Relaxed structures from a DFT study of interstitial Cl in amorphous In-Ga-Zn oxide (In:Ga:Zn = 2:1:1)

They can include metastable forms and reference structures, such as a clean host or a free molecule. Learned potentials proposed many of the starting structures, and made any amorphous part.

A periodic cell (ClGa18In36O99Zn18, charge -1), relaxed in r2SCAN:
172
Lattice="12.999 0 0 0 12.999 0 0 0 12.999" pbc="T T T"
Zn 0.85 1.109 0.09
O 5.498 9.969 0.095
In 6.629 0.433 0.172
In 10.145 4.618 0.295
O 9.534 9.462 0.415
O 7.869 11.697 0.404
In 3.446 2.575 0.55
O 0.708 10.307 0.579
In 10.521 1.219 0.847
In 6.474 3.719 0.833
In 0.524 4.726 0.767
O 8.265 4.91 0.95
O 10.715 12.166 0.913
O 4.49 4.373 1.022
In 2.405 11.745 0.963
In 0.115 8.219 1.125
O 5.344 1.677 1.231
O 11.765 3.364 1.39
O 12.372 6.287 1.564
O 8.45 0.957 1.671
Ga 7.943 6.65 1.677
Zn 3.814 8.045 1.704
O 0.722 12.889 1.712
Zn 5.502 10.776 1.808
In 12.287 11.29 1.903
O 1.951 7.788 2.01
Ga 8.412 12.088 2.164
O 9.686 6.883 2.286
O 7.556 8.784 2.359
In 9.677 9.05 2.441
O 11.844 9.243 2.442
O 3.893 11.932 2.371
O 2.889 1.985 2.658
O 1.63 4.8 2.701
O 6.67 11.931 2.799
Zn 4.631 0.827 2.861
O 11.046 1.183 2.95
O 7.021 3.664 2.891
O 6.542 6.448 2.916
O 4.791 9.181 2.922
Ga 11.836 2.827 3.167
O 9.59 11.149 3.231
Zn 1.398 0.723 3.309
In 11.314 6.17 3.375
Ga 1.743 6.565 3.37
In 7.912 1.944 3.469
Ga 6.266 8.235 3.598
Ga 2.123 3.347 3.694
Zn 3.774 10.709 3.937
O 0.467 2.396 4.035
O 11.143 4.235 4.046
Ga 6.953 5.044 4.086
O 12.43 11.35 4.104
O 5.942 1.287 4.247
O 0.13 6.889 4.19
O 3.202 6.799 4.42
O 8.577 0.25 4.545
Zn 11.887 9.422 4.46
In 10.695 12.694 4.465
O 10.021 8.754 4.562
O 2.143 12.717 4.704
O 2.527 9.689 4.924
In 6.64 12.245 4.93
O 8.982 2.874 5.057
O 8.247 5.782 5.222
Zn 9.12 10.328 5.208
O 2.935 3.592 5.29
O 5.639 4.573 5.296
O 7.231 10.224 5.347
O 4.697 11.735 5.296
Zn 3.835 5.3 5.413
O 5.809 7.885 5.36
Zn 5.454 2.64 5.569
In 1.105 11.086 5.563
O 10.972 6.38 5.669
In 10.092 4.425 5.92
Zn 9.297 7.45 5.883
Zn 12.93 2.077 5.992
Ga 12.692 7.086 5.98
In 3.66 8.247 5.98
O 12.928 8.933 6.006
Ga 3.47 12.895 6.013
O 11.636 0.654 6.051
O 9.972 11.601 6.331
In 8.598 1.381 6.405
Zn 6.726 6.397 6.477
O 4.271 1.408 6.727
Ga 6.654 9.31 6.835
O 7.125 12.832 6.934
O 1.356 1.416 7.046
O 6.891 2.455 7.03
Zn 2.718 2.71 7.057
O 11.874 3.464 7.053
O 3.748 6.348 7.119
O 0.694 6.183 7.171
O 7.852 7.91 7.225
O 2.631 11.764 7.21
O 12.985 11.429 7.335
Ga 11.332 12.352 7.467
O 4.983 9.045 7.621
Cl 10.575 8.656 7.706
O 9.071 4.383 7.756
O 2.312 8.855 7.809
Zn 0.417 9.504 7.832
O 9.763 0.813 7.991
O 6.359 5.387 8.045
Ga 7.297 3.828 8.161
In 5.771 0.934 8.292
Zn 11.27 2.078 8.3
In 8.581 12.008 8.27
O 7.382 10.286 8.438
O 2.573 4.034 8.482
In 12.892 4.784 8.487
In 2.256 6.898 8.53
In 1.299 12.925 8.508
In 4.483 4.848 8.608
In 3.593 10.433 8.597
O 10.484 11.383 9.024
O 12.241 0.428 9.06
O 5.36 2.919 9.109
O 4.782 12.18 9.133
O 11.129 5.605 9.263
In 8.453 8.673 9.348
Zn 5.286 7.839 9.511
Ga 9.617 4.533 9.568
O 12.939 9.261 9.637
O 7.411 0.252 9.67
Ga 11.265 9.911 9.85
O 2.495 1.066 9.858
O 10.438 2.838 9.896
O 0.271 3.266 9.876
O 7.903 3.586 9.911
O 0.853 6.242 9.892
O 1.998 11.375 9.883
O 3.988 6.403 9.969
O 7.065 7.389 10.167
O 4.845 9.606 10.316
In 2.252 3.028 10.357
In 6.347 11.305 10.357
O 10.201 8.566 10.569
Ga 11.532 12.845 10.674
In 8.665 1.768 10.751
Zn 5.903 3.241 10.919
In 11.311 6.796 10.945
In 3.481 12.636 11.007
O 8.028 10.232 11.068
O 9.316 5.626 11.221
O 2.38 8.521 11.184
O 9.796 0.07 11.299
In 0.99 10.116 11.319
O 11.822 11.093 11.311
In 11.915 2.991 11.393
O 3.88 3.458 11.533
Ga 7.541 6.199 11.511
Ga 1.388 7.013 11.462
O 5.428 12.575 11.758
O 6.18 5.002 11.855
O 12.263 1.008 12.027
Ga 4.064 9.219 11.998
O 12.8 7.846 12.075
O 7.072 2.247 12.194
O 11.875 4.977 12.156
O 3.024 10.813 12.25
In 4.118 5.588 12.29
In 9.698 11.18 12.278
O 9.959 2.668 12.485
O 1.993 5.741 12.592
O 2.728 0.567 12.837
O 1.357 2.976 12.92
O 4.316 7.587 12.938
O 7.537 7.292 12.996
In 7.453 9.351 12.997

A periodic cell (ClGa18In36O99Zn18, charge -1), relaxed in HSE06:
172
Lattice="12.999 0 0 0 12.999 0 0 0 12.999" pbc="T T T"
In 6.605 0.453 0.149
Zn 0.841 1.114 0.12
O 1.349 2.969 0.124
O 5.513 9.96 0.087
In 10.114 4.533 0.283
O 9.508 9.53 0.431
O 7.867 11.773 0.406
In 3.432 2.577 0.563
O 0.697 10.303 0.551
In 6.473 3.72 0.846
In 0.518 4.746 0.779
In 10.512 1.257 0.926
O 8.259 4.921 0.92
In 2.402 11.752 0.945
O 10.769 12.222 0.873
O 4.501 4.363 1.006
In 0.1 8.218 1.109
O 5.337 1.678 1.223
O 11.664 3.321 1.418
O 12.375 6.284 1.577
O 8.468 0.986 1.72
Ga 7.96 6.658 1.667
Zn 3.784 8.03 1.695
O 0.737 12.863 1.722
Zn 5.497 10.764 1.807
In 12.285 11.289 1.887
O 1.922 7.789 2.009
Ga 8.383 12.12 2.182
O 9.683 6.907 2.305
O 7.553 8.786 2.359
In 9.667 9.068 2.44
O 11.834 9.255 2.41
O 3.877 11.916 2.353
O 2.906 1.98 2.681
O 1.617 4.816 2.717
O 6.653 11.934 2.81
Zn 4.647 0.819 2.859
O 7.072 3.674 2.883
O 6.556 6.442 2.896
O 4.781 9.166 2.903
O 11.059 1.17 3.006
Ga 11.827 2.824 3.198
O 9.588 11.172 3.203
Zn 1.412 0.722 3.312
In 11.303 6.164 3.37
Ga 1.716 6.578 3.378
In 7.925 1.955 3.504
Ga 6.253 8.22 3.573
Ga 2.118 3.351 3.68
Zn 3.776 10.704 3.929
O 0.468 2.401 4.035
O 11.139 4.242 4.057
Ga 6.957 5.05 4.079
O 12.435 11.341 4.09
O 5.964 1.299 4.245
O 0.101 6.902 4.187
O 3.174 6.817 4.425
Zn 11.885 9.423 4.451
In 10.705 12.683 4.488
O 8.575 0.248 4.565
O 10.015 8.772 4.554
O 2.124 12.723 4.73
O 2.538 9.702 4.944
In 6.639 12.261 4.941
O 8.995 2.863 5.093
O 8.24 5.783 5.223
Zn 9.105 10.341 5.19
O 2.934 3.609 5.265
O 5.636 4.565 5.266
O 5.805 7.888 5.334
O 4.695 11.768 5.258
Zn 3.841 5.313 5.387
O 7.225 10.258 5.367
Zn 5.468 2.637 5.574
In 1.104 11.081 5.554
O 10.964 6.37 5.658
In 10.101 4.423 5.928
Zn 9.3 7.456 5.874
Zn 12.934 2.066 6.004
Ga 12.676 7.081 5.98
In 3.675 8.255 5.975
O 12.916 8.923 6.01
Ga 3.47 12.888 6.017
O 11.64 0.644 6.079
O 10.009 11.586 6.296
In 8.587 1.363 6.415
Zn 6.734 6.426 6.469
O 4.285 1.396 6.723
Ga 6.657 9.346 6.848
O 6.896 2.452 7.05
Zn 2.73 2.704 7.003
O 7.125 12.831 6.954
O 1.358 1.427 7.072
O 11.876 3.463 7.073
O 3.772 6.359 7.102
O 0.676 6.168 7.164
O 7.846 7.943 7.217
O 2.644 11.763 7.218
O 0.008 11.414 7.323
Ga 11.341 12.307 7.464
O 4.976 9.089 7.584
Cl 10.586 8.558 7.738
O 9.093 4.406 7.762
O 2.322 8.843 7.821
Zn 0.423 9.489 7.839
O 9.742 0.8 7.991
O 6.379 5.374 8.019
Ga 7.332 3.834 8.148
In 5.771 0.937 8.304
Zn 11.262 2.042 8.283
In 8.577 12.025 8.313
O 2.63 4.034 8.426
In 12.882 4.793 8.502
In 2.27 6.875 8.485
O 7.394 10.295 8.455
In 1.303 12.911 8.496
In 4.515 4.86 8.59
In 3.596 10.433 8.592
O 12.241 0.392 9.047
O 10.471 11.323 8.966
O 5.335 2.912 9.127
O 4.79 12.174 9.137
O 11.147 5.593 9.319
In 8.457 8.684 9.338
Ga 9.631 4.519 9.571
Zn 5.289 7.831 9.556
O 7.397 0.261 9.684
O 12.935 9.281 9.652
O 2.5 1.04 9.842
O 10.458 2.832 9.889
O 0.329 3.309 9.904
O 7.919 3.56 9.896
O 0.908 6.232 9.858
O 3.998 6.393 9.946
Ga 11.259 9.908 9.871
O 2.007 11.373 9.883
In 2.324 3.012 10.246
O 7.085 7.397 10.163
O 4.831 9.599 10.316
In 6.333 11.307 10.366
O 10.182 8.566 10.575
Ga 11.563 12.856 10.686
In 8.674 1.761 10.755
Zn 5.905 3.252 10.922
In 11.243 6.783 10.993
In 3.475 12.63 11.006
O 8.014 10.261 11.081
O 9.802 0.05 11.216
O 9.3 5.611 11.214
O 2.353 8.523 11.238
In 1 10.127 11.31
O 11.807 11.1 11.303
In 11.931 2.986 11.367
Ga 1.368 7.002 11.441
O 3.838 3.457 11.542
Ga 7.535 6.204 11.514
O 6.166 5.016 11.844
O 5.415 12.577 11.752
O 12.314 1.03 11.977
Ga 4.058 9.217 12.003
O 12.764 7.779 12.078
O 7.075 2.26 12.203
O 11.845 4.932 12.186
In 4.098 5.576 12.295
O 3.032 10.817 12.251
In 9.683 11.236 12.292
O 9.957 2.607 12.465
O 1.979 5.74 12.583
O 2.718 0.567 12.823
O 4.311 7.577 12.93
O 7.569 7.307 12.987
In 7.46 9.357 12.981
